Relaxed structures from a DFT study of MgCp2 adsorbed on bare amorphous InGaZnO4

They can include metastable forms and reference structures, such as a clean host or a free molecule. Learned potentials proposed many of the starting structures, and made any amorphous part.

A slab (C10Ga12H16In12MgO51Zn12), relaxed in r2SCAN+rVV10 with the first 49 atoms held:
114
Lattice="10.829 0 0 0.3179 10.7511 0 0 0 32" pbc="T T F"
H 6.159 1.301 5.038
H 9.985 6.903 5
O 6.706 1.677 5.732
H 1.831 8.44 5.737
O 10.09 6.826 5.95
H 6.772 5.285 6.134
O 8.868 9.608 6.05
O 2.513 8.651 6.381
H 3.297 10.146 6.561
Zn 3.717 7.121 6.902
Zn 6.086 3.032 7.03
O 6.423 4.947 6.963
O 2.601 5.678 7.016
In 7.698 0.346 7.124
Zn 0.766 6.134 7.088
Ga 9.493 8.29 7.071
O 3.888 10.652 7.162
O 5.386 7.717 7.442
O 4.489 2.702 8.114
O 0.259 7.92 8.051
O 1.716 3.176 8.243
Zn 1.709 9.127 8.236
Ga 4.83 9.322 8.173
O 7.258 2.042 8.269
In 2.622 1.39 8.402
H 9.552 5.044 8.396
O 10.501 5.272 8.447
O 8.415 7.617 8.45
O 6.345 10.305 8.376
In 3.377 4.463 8.578
In 6.727 6.307 8.645
O 9.246 10.389 8.787
O 0.994 0.127 8.881
O 3.435 8.629 9.243
In 5.629 1.426 9.6
O 8.09 4.944 9.619
O 4.987 5.459 9.582
Ga 10.218 0.599 9.681
O 9.913 2.411 9.734
Zn 8.079 2.971 9.749
In 10.23 7.105 9.838
In 7.68 9.351 9.783
In 0.573 3.853 9.89
O 3.678 0.929 10.12
O 2.184 5.177 10.183
Zn 4.381 7.154 10.381
O 6.287 7.765 10.385
O 6.467 2.804 10.964
Zn 2.419 8.977 10.968
O 6.548 0.074 10.972
O 0.595 8.428 10.984
O 10.419 5.499 11.195
O 8.81 8.3 11.234
Zn 5.69 4.553 11.266
O 1.483 2.481 11.447
Ga 8.689 4.974 11.438
O 9.966 0.305 11.522
Ga 2.923 1.287 11.774
O 3.269 7.363 11.932
O 7.128 5.627 12.137
Ga 10.193 9.271 12.097
In 2.407 5.456 12.198
Ga 7.126 7.49 12.165
O 8.967 3.333 12.309
O 2.84 10.296 12.273
In 6.451 1.215 12.627
In 10.592 2.019 12.625
O 4.256 4.579 12.581
O 4.353 1.684 12.885
O 5.841 8.508 13.239
Zn 3.95 8.554 13.372
O 8.294 7.663 13.656
Ga 4.69 3.292 13.815
O 1.3 4.807 13.808
O 10.702 9.631 13.838
O 6.511 2.922 13.904
O 1.227 1.524 14.048
Ga 8.208 3.5 14.041
Zn 1.837 10.425 13.958
O 7.741 10.726 14.016
Ga 7.197 9.03 14.436
O 8.959 5.061 14.598
O 9.352 2.141 14.675
O 2.545 8.777 14.656
Zn 0.819 8.135 14.829
Zn 9.146 0.162 14.9
Ga 10.765 5.222 14.999
In 1.941 3.123 15.111
O 3.873 3.336 15.405
Ga 8.512 6.86 15.406
O 10.474 6.938 15.558
O 7.666 8.409 16.054
O 0.414 3.92 16.211
H 5.729 3.792 16.416
Mg 9.735 2.761 16.527
H 6.104 6.433 16.534
H 1.551 10.16 16.481
H 9.765 9.313 16.589
C 6.613 4.294 16.779
C 6.812 5.67 16.823
C 10.155 10.3 16.836
C 0.709 10.675 16.93
C 7.71 3.674 17.427
C 8.087 5.926 17.445
C 9.111 0.422 17.703
H 7.711 2.632 17.729
C 0.496 1.016 17.781
C 8.619 4.672 17.839
H 8.057 0.323 17.921
H 8.392 6.876 17.865
H 1.412 1.511 18.077
C 10.017 1.326 18.275
H 9.503 4.549 18.453
H 9.787 2.051 19.048

A slab (C10Ga12H16In12MgO51Zn12), relaxed in r2SCAN+rVV10 with the first 49 atoms held:
114
Lattice="10.829 0 0 0.3179 10.7511 0 0 0 32" pbc="T T F"
H 6.159 1.301 5.038
H 9.985 6.903 5
O 6.706 1.677 5.732
H 1.831 8.44 5.737
O 10.09 6.826 5.95
H 6.772 5.285 6.134
O 8.868 9.608 6.05
O 2.513 8.651 6.381
H 3.297 10.146 6.561
Zn 3.717 7.121 6.902
Zn 6.086 3.032 7.03
O 6.423 4.947 6.963
O 2.601 5.678 7.016
In 7.698 0.346 7.124
Zn 0.766 6.134 7.088
Ga 9.493 8.29 7.071
O 3.888 10.652 7.162
O 5.386 7.717 7.442
O 4.489 2.702 8.114
O 0.259 7.92 8.051
O 1.716 3.176 8.243
Zn 1.709 9.127 8.236
Ga 4.83 9.322 8.173
O 7.258 2.042 8.269
In 2.622 1.39 8.402
H 9.552 5.044 8.396
O 10.501 5.272 8.447
O 8.415 7.617 8.45
O 6.345 10.305 8.376
In 3.377 4.463 8.578
In 6.727 6.307 8.645
O 9.246 10.389 8.787
O 0.994 0.127 8.881
O 3.435 8.629 9.243
In 5.629 1.426 9.6
O 8.09 4.944 9.619
O 4.987 5.459 9.582
Ga 10.218 0.599 9.681
O 9.913 2.411 9.734
Zn 8.079 2.971 9.749
In 10.23 7.105 9.838
In 7.68 9.351 9.783
In 0.573 3.853 9.89
O 3.678 0.929 10.12
O 2.184 5.177 10.183
Zn 4.381 7.154 10.381
O 6.287 7.765 10.385
O 6.467 2.804 10.964
Zn 2.419 8.977 10.968
O 0.596 8.454 10.937
O 6.508 0.051 11.02
Zn 5.751 4.566 11.196
O 10.425 5.526 11.167
O 8.818 8.313 11.205
Ga 8.717 4.975 11.418
O 10.006 0.336 11.546
O 1.502 2.436 11.485
Ga 2.925 1.256 11.771
O 3.201 7.311 11.902
Ga 7.134 7.474 12.114
Ga 10.219 9.295 12.052
In 2.346 5.364 12.23
O 7.172 5.619 12.165
O 9.014 3.383 12.308
O 2.75 10.314 12.308
O 4.259 4.576 12.384
In 6.306 1.105 12.727
In 10.692 2.075 12.723
O 4.262 1.698 12.986
O 5.77 8.251 13.275
Zn 3.887 8.331 13.416
O 0.992 4.547 13.517
O 8.355 7.701 13.576
Ga 4.647 3.418 13.732
O 10.64 9.531 13.843
O 6.452 2.867 13.941
Ga 8.18 3.385 13.976
Zn 1.834 10.392 14.046
O 7.372 10.506 14.207
O 9.229 1.877 14.397
O 1.049 1.419 14.487
O 2.483 8.675 14.638
Ga 7.03 8.733 14.555
Zn 0.769 7.997 14.738
Zn 9.226 10.67 14.723
O 8.906 4.807 14.895
Ga 10.879 4.887 15.021
O 3.734 3.997 15.131
Ga 8.66 6.673 15.102
O 10.533 6.678 15.446
In 2.378 2.658 15.733
H 4.559 1.191 15.897
Mg 10.426 1.902 15.942
O 7.489 7.733 16.019
O 0.54 3.59 16.199
H 3.431 9.764 16.533
C 3.802 1.142 16.678
H 8.93 9.386 16.682
C 9.401 10.361 16.837
C 3.547 10.658 17.133
H 7.3 0.931 17.159
H 0.731 9.796 17.18
C 8.356 0.754 17.317
C 10.756 10.512 17.299
C 3.803 2.049 17.836
H 4.269 3.025 17.852
C 10.531 0.957 18.012
C 9.237 1.583 18.002
C 2.881 0.061 18.461
H 0.591 1.335 18.5
H 8.993 2.525 18.473
C 3.217 1.374 18.889
H 2.725 10.061 19.078
H 3.042 1.778 19.876

A slab (C10Ga12H16In12MgO51Zn12), relaxed in r2SCAN+rVV10 with the first 49 atoms held:
114
Lattice="10.829 0 0 0.3179 10.7511 0 0 0 32" pbc="T T F"
H 6.159 1.301 5.038
H 9.985 6.903 5
O 6.706 1.677 5.732
H 1.831 8.44 5.737
O 10.09 6.826 5.95
H 6.772 5.285 6.134
O 8.868 9.608 6.05
O 2.513 8.651 6.381
H 3.297 10.146 6.561
Zn 3.717 7.121 6.902
Zn 6.086 3.032 7.03
O 6.423 4.947 6.963
O 2.601 5.678 7.016
In 7.698 0.346 7.124
Zn 0.766 6.134 7.088
Ga 9.493 8.29 7.071
O 3.888 10.652 7.162
O 5.386 7.717 7.442
O 4.489 2.702 8.114
O 0.259 7.92 8.051
O 1.716 3.176 8.243
Zn 1.709 9.127 8.236
Ga 4.83 9.322 8.173
O 7.258 2.042 8.269
In 2.622 1.39 8.402
H 9.552 5.044 8.396
O 10.501 5.272 8.447
O 8.415 7.617 8.45
O 6.345 10.305 8.376
In 3.377 4.463 8.578
In 6.727 6.307 8.645
O 9.246 10.389 8.787
O 0.994 0.127 8.881
O 3.435 8.629 9.243
In 5.629 1.426 9.6
O 8.09 4.944 9.619
O 4.987 5.459 9.582
Ga 10.218 0.599 9.681
O 9.913 2.411 9.734
Zn 8.079 2.971 9.749
In 10.23 7.105 9.838
In 7.68 9.351 9.783
In 0.573 3.853 9.89
O 3.678 0.929 10.12
O 2.184 5.177 10.183
Zn 4.381 7.154 10.381
O 6.287 7.765 10.385
O 6.467 2.804 10.964
Zn 2.419 8.977 10.968
O 6.545 0.067 11.005
O 0.61 8.418 10.99
O 10.396 5.494 11.178
O 8.848 8.318 11.164
Zn 5.686 4.554 11.294
O 1.534 2.449 11.387
Ga 8.684 4.941 11.444
O 10.018 0.355 11.569
Ga 2.922 1.246 11.78
O 3.242 7.302 11.912
Ga 7.157 7.506 12.105
Ga 10.223 9.302 12.063
In 2.372 5.377 12.218
O 7.152 5.649 12.163
O 2.869 10.257 12.29
O 8.97 3.339 12.387
O 4.247 4.558 12.585
In 6.376 1.203 12.66
In 10.749 2.223 12.699
O 4.31 1.654 12.936
O 5.872 8.416 13.246
Zn 3.982 8.462 13.315
O 1.052 4.498 13.532
O 8.422 7.817 13.513
O 6.442 2.918 13.918
Ga 4.566 3.28 13.863
O 10.685 9.597 13.864
Zn 1.914 10.383 14.029
O 1.255 1.46 14.099
Ga 8.162 3.429 14.107
O 7.59 10.68 14.163
Zn 9.146 0.218 14.473
Ga 7.169 8.924 14.488
O 2.602 8.678 14.592
O 9.339 2.094 14.738
O 8.906 5.008 14.703
Zn 0.887 8.066 14.755
Ga 10.829 5.003 14.921
Ga 8.711 6.843 15.069
O 3.742 3.453 15.418
O 10.579 6.787 15.391
In 1.957 2.602 15.694
O 7.594 7.953 15.982
O 0.345 3.808 16.228
H 6.618 3.835 16.231
H 3.319 10.161 16.645
Mg 9.613 2.713 16.7
H 0.926 9.005 16.789
C 7.322 3.492 16.976
C 1.152 10.041 17.012
C 2.405 10.632 16.975
H 6.868 1.309 17.08
C 1.973 1.201 17.533
C 7.404 2.162 17.472
C 10.739 0.189 17.612
H 8.256 5.386 17.702
C 8.139 4.314 17.791
H 10.024 10.714 17.839
C 0.6 1.345 17.962
H 2.802 1.707 18.021
H 0.238 2.159 18.578
C 8.264 2.174 18.591
C 8.723 3.503 18.784
H 8.511 1.328 19.215
H 9.386 3.84 19.568

A slab (C10Ga12H16In12MgO51Zn12), relaxed in r2SCAN+rVV10 with the first 49 atoms held:
114
Lattice="10.829 0 0 0.3179 10.7511 0 0 0 32" pbc="T T F"
H 6.159 1.301 5.038
H 9.985 6.903 5
O 6.706 1.677 5.732
H 1.831 8.44 5.737
O 10.09 6.826 5.95
H 6.772 5.285 6.134
O 8.868 9.608 6.05
O 2.513 8.651 6.381
H 3.297 10.146 6.561
Zn 3.717 7.121 6.902
Zn 6.086 3.032 7.03
O 6.423 4.947 6.963
O 2.601 5.678 7.016
In 7.698 0.346 7.124
Zn 0.766 6.134 7.088
Ga 9.493 8.29 7.071
O 3.888 10.652 7.162
O 5.386 7.717 7.442
O 4.489 2.702 8.114
O 0.259 7.92 8.051
O 1.716 3.176 8.243
Zn 1.709 9.127 8.236
Ga 4.83 9.322 8.173
O 7.258 2.042 8.269
In 2.622 1.39 8.402
H 9.552 5.044 8.396
O 10.501 5.272 8.447
O 8.415 7.617 8.45
O 6.345 10.305 8.376
In 3.377 4.463 8.578
In 6.727 6.307 8.645
O 9.246 10.389 8.787
O 0.994 0.127 8.881
O 3.435 8.629 9.243
In 5.629 1.426 9.6
O 8.09 4.944 9.619
O 4.987 5.459 9.582
Ga 10.218 0.599 9.681
O 9.913 2.411 9.734
Zn 8.079 2.971 9.749
In 10.23 7.105 9.838
In 7.68 9.351 9.783
In 0.573 3.853 9.89
O 3.678 0.929 10.12
O 2.184 5.177 10.183
Zn 4.381 7.154 10.381
O 6.287 7.765 10.385
O 6.467 2.804 10.964
Zn 2.419 8.977 10.968
O 6.564 0.074 11.006
O 0.611 8.392 11.025
O 8.851 8.279 11.12
O 10.417 5.477 11.199
Zn 5.703 4.56 11.304
O 1.482 2.458 11.422
O 9.952 0.283 11.524
Ga 8.692 4.944 11.455
Ga 2.928 1.282 11.779
O 3.279 7.337 11.933
Ga 7.166 7.535 12.097
Ga 10.18 9.237 12.117
In 2.42 5.419 12.21
O 7.164 5.679 12.166
O 2.885 10.278 12.267
O 8.943 3.311 12.361
In 10.593 2.015 12.612
O 4.269 4.558 12.615
In 6.471 1.23 12.659
O 4.362 1.662 12.893
O 5.901 8.487 13.227
Zn 4.005 8.541 13.325
O 8.474 7.954 13.462
O 1.333 4.717 13.826
O 10.752 9.634 13.837
O 6.49 2.955 13.911
Ga 4.635 3.254 13.863
Zn 1.876 10.415 13.948
O 1.237 1.509 14.005
Ga 8.206 3.49 14.127
O 7.396 0.02 14.188
O 8.992 5.162 14.442
Ga 7.197 9.046 14.45
O 2.639 8.766 14.63
O 9.364 2.182 14.773
Zn 0.922 8.128 14.774
Zn 9.234 0.205 14.951
Ga 10.805 5.163 14.978
Ga 8.712 6.947 15.002
In 1.86 3.003 15.257
O 3.811 3.252 15.448
O 10.553 6.926 15.466
H 6.769 4.623 15.88
O 7.565 8.008 15.917
O 0.306 3.904 16.254
H 1.761 9.853 16.346
Mg 9.485 2.899 16.736
C 7.355 4.191 16.68
H 9.943 9.227 16.656
C 10.396 10.207 16.794
C 0.983 10.469 16.781
H 6.352 2.226 16.966
C 7.049 2.966 17.333
H 8.633 5.916 17.362
C 0.916 0.842 17.55
C 8.273 4.905 17.505
C 9.499 0.424 17.676
H 1.894 1.25 17.778
H 8.467 0.419 17.989
C 10.512 1.284 18.113
C 7.771 2.931 18.537
C 8.535 4.121 18.64
H 10.409 2.064 18.857
H 7.757 2.135 19.266
H 9.186 4.394 19.458

A slab (C10Ga12H16In12MgO51Zn12), relaxed in r2SCAN+rVV10 with the first 49 atoms held:
114
Lattice="10.829 0 0 0.3179 10.7511 0 0 0 32" pbc="T T F"
H 6.159 1.301 5.038
H 9.985 6.903 5
O 6.706 1.677 5.732
H 1.831 8.44 5.737
O 10.09 6.826 5.95
H 6.772 5.285 6.134
O 8.868 9.608 6.05
O 2.513 8.651 6.381
H 3.297 10.146 6.561
Zn 3.717 7.121 6.902
Zn 6.086 3.032 7.03
O 6.423 4.947 6.963
O 2.601 5.678 7.016
In 7.698 0.346 7.124
Zn 0.766 6.134 7.088
Ga 9.493 8.29 7.071
O 3.888 10.652 7.162
O 5.386 7.717 7.442
O 4.489 2.702 8.114
O 0.259 7.92 8.051
O 1.716 3.176 8.243
Zn 1.709 9.127 8.236
Ga 4.83 9.322 8.173
O 7.258 2.042 8.269
In 2.622 1.39 8.402
H 9.552 5.044 8.396
O 10.501 5.272 8.447
O 8.415 7.617 8.45
O 6.345 10.305 8.376
In 3.377 4.463 8.578
In 6.727 6.307 8.645
O 9.246 10.389 8.787
O 0.994 0.127 8.881
O 3.435 8.629 9.243
In 5.629 1.426 9.6
O 8.09 4.944 9.619
O 4.987 5.459 9.582
Ga 10.218 0.599 9.681
O 9.913 2.411 9.734
Zn 8.079 2.971 9.749
In 10.23 7.105 9.838
In 7.68 9.351 9.783
In 0.573 3.853 9.89
O 3.678 0.929 10.12
O 2.184 5.177 10.183
Zn 4.381 7.154 10.381
O 6.287 7.765 10.385
O 6.467 2.804 10.964
Zn 2.419 8.977 10.968
O 0.595 8.464 10.849
O 6.521 0.067 11.018
Zn 5.775 4.599 11.194
O 10.459 5.491 11.166
O 8.82 8.246 11.178
Ga 8.751 4.963 11.413
O 9.894 0.24 11.523
O 1.394 2.544 11.628
Ga 2.838 1.322 11.745
O 3.253 7.407 11.898
Ga 7.173 7.479 12.128
Ga 10.234 9.172 12.098
In 2.348 5.513 12.207
O 7.225 5.611 12.193
O 2.604 10.413 12.235
O 9.039 3.384 12.373
O 4.272 4.707 12.373
In 6.229 1.219 12.649
In 10.505 1.851 12.706
O 4.196 1.814 12.925
O 5.816 8.261 13.239
Zn 3.962 8.289 13.507
O 8.372 7.873 13.592
Ga 4.616 3.511 13.692
O 1.138 5.79 13.813
O 10.87 9.237 13.768
O 6.416 2.975 13.957
Ga 8.141 3.606 14.002
Zn 1.741 10.245 13.989
O 6.934 10.703 14.301
O 0.859 1.327 14.431
Ga 7.018 8.88 14.52
O 8.933 2.006 14.601
Zn 0.994 7.689 14.559
O 2.638 8.693 14.73
O 8.908 5.052 14.82
O 3.596 4.002 15.048
Ga 10.842 5.122 15.126
Ga 8.744 6.965 15.2
Zn 7.564 1.002 15.53
In 2.299 2.589 15.541
O 10.5 6.839 15.778
Mg 10.363 1.884 15.879
O 0.493 3.59 15.947
O 7.459 7.964 16.034
H 4.034 0.637 16.164
C 3.276 1.043 16.832
H 2.167 10.069 16.905
H 8.021 9.792 17.263
C 8.082 0.047 17.419
C 2.193 0.237 17.363
C 7.294 1.244 17.616
C 9.43 0.389 17.65
H 6.214 1.271 17.708
H 10.569 10.437 17.655
C 3.545 2.072 17.836
H 4.302 2.841 17.751
C 9.482 1.763 18.025
C 8.183 2.29 17.971
H 7.9 3.308 18.197
H 10.366 2.298 18.357
C 1.823 0.774 18.58
C 2.64 1.905 18.863
H 1.042 0.4 19.227
H 2.552 2.541 19.732

A slab (C10Ga12H16In12MgO51Zn12), relaxed in r2SCAN+rVV10 with the first 49 atoms held:
114
Lattice="10.829 0 0 0.3179 10.7511 0 0 0 32" pbc="T T F"
H 6.159 1.301 5.038
H 9.985 6.903 5
O 6.706 1.677 5.732
H 1.831 8.44 5.737
O 10.09 6.826 5.95
H 6.772 5.285 6.134
O 8.868 9.608 6.05
O 2.513 8.651 6.381
H 3.297 10.146 6.561
Zn 3.717 7.121 6.902
Zn 6.086 3.032 7.03
O 6.423 4.947 6.963
O 2.601 5.678 7.016
In 7.698 0.346 7.124
Zn 0.766 6.134 7.088
Ga 9.493 8.29 7.071
O 3.888 10.652 7.162
O 5.386 7.717 7.442
O 4.489 2.702 8.114
O 0.259 7.92 8.051
O 1.716 3.176 8.243
Zn 1.709 9.127 8.236
Ga 4.83 9.322 8.173
O 7.258 2.042 8.269
In 2.622 1.39 8.402
H 9.552 5.044 8.396
O 10.501 5.272 8.447
O 8.415 7.617 8.45
O 6.345 10.305 8.376
In 3.377 4.463 8.578
In 6.727 6.307 8.645
O 9.246 10.389 8.787
O 0.994 0.127 8.881
O 3.435 8.629 9.243
In 5.629 1.426 9.6
O 8.09 4.944 9.619
O 4.987 5.459 9.582
Ga 10.218 0.599 9.681
O 9.913 2.411 9.734
Zn 8.079 2.971 9.749
In 10.23 7.105 9.838
In 7.68 9.351 9.783
In 0.573 3.853 9.89
O 3.678 0.929 10.12
O 2.184 5.177 10.183
Zn 4.381 7.154 10.381
O 6.287 7.765 10.385
O 6.467 2.804 10.964
Zn 2.419 8.977 10.968
O 0.596 8.427 10.931
O 6.52 0.058 11.011
Zn 5.725 4.56 11.22
O 10.443 5.503 11.161
O 8.807 8.273 11.203
Ga 8.724 4.976 11.415
O 9.939 0.275 11.518
O 1.475 2.574 11.633
Ga 2.885 1.296 11.764
O 3.236 7.37 11.883
Ga 7.133 7.46 12.121
Ga 10.211 9.229 12.058
In 2.34 5.463 12.216
O 7.17 5.605 12.159
O 2.531 10.416 12.231
O 9.069 3.4 12.315
O 4.228 4.598 12.429
In 6.322 1.11 12.724
In 10.62 1.904 12.699
O 4.265 1.677 12.944
O 5.75 8.244 13.251
Zn 3.895 8.237 13.498
O 8.32 7.706 13.608
Ga 4.625 3.373 13.724
O 1.098 5.805 13.796
O 10.634 9.444 13.835
O 6.452 2.895 13.91
Ga 8.188 3.416 13.96
Zn 1.766 10.296 14.035
O 7.383 10.504 14.175
O 9.178 1.837 14.332
O 0.995 1.335 14.508
Ga 6.976 8.756 14.541
Zn 0.827 7.698 14.556
O 2.476 8.632 14.632
Zn 9.247 10.596 14.692
O 8.898 4.866 14.856
O 3.661 3.81 15.137
Ga 10.848 5.078 15.116
Ga 8.606 6.744 15.191
O 10.392 6.795 15.726
In 2.36 2.492 15.808
Mg 10.353 1.938 15.889
O 0.528 3.604 15.989
O 7.361 7.787 16.037
H 3.344 9.923 16.321
H 7.126 1.089 16.648
H 8.854 9.528 16.717
C 9.256 10.538 16.843
C 3.788 10.727 16.895
C 8.117 0.948 17.053
H 5.883 10.123 17.062
C 4.774 0.074 17.299
C 10.183 0.033 17.523
C 2.73 1.099 17.488
H 0.473 10.065 17.63
C 8.842 1.877 17.788
H 1.733 0.923 17.875
C 10.115 1.301 18.107
H 8.504 2.859 18.089
C 4.919 1.218 18.156
C 3.704 1.826 18.301
H 5.842 1.531 18.624
H 10.869 1.77 18.724
H 3.479 2.691 18.91
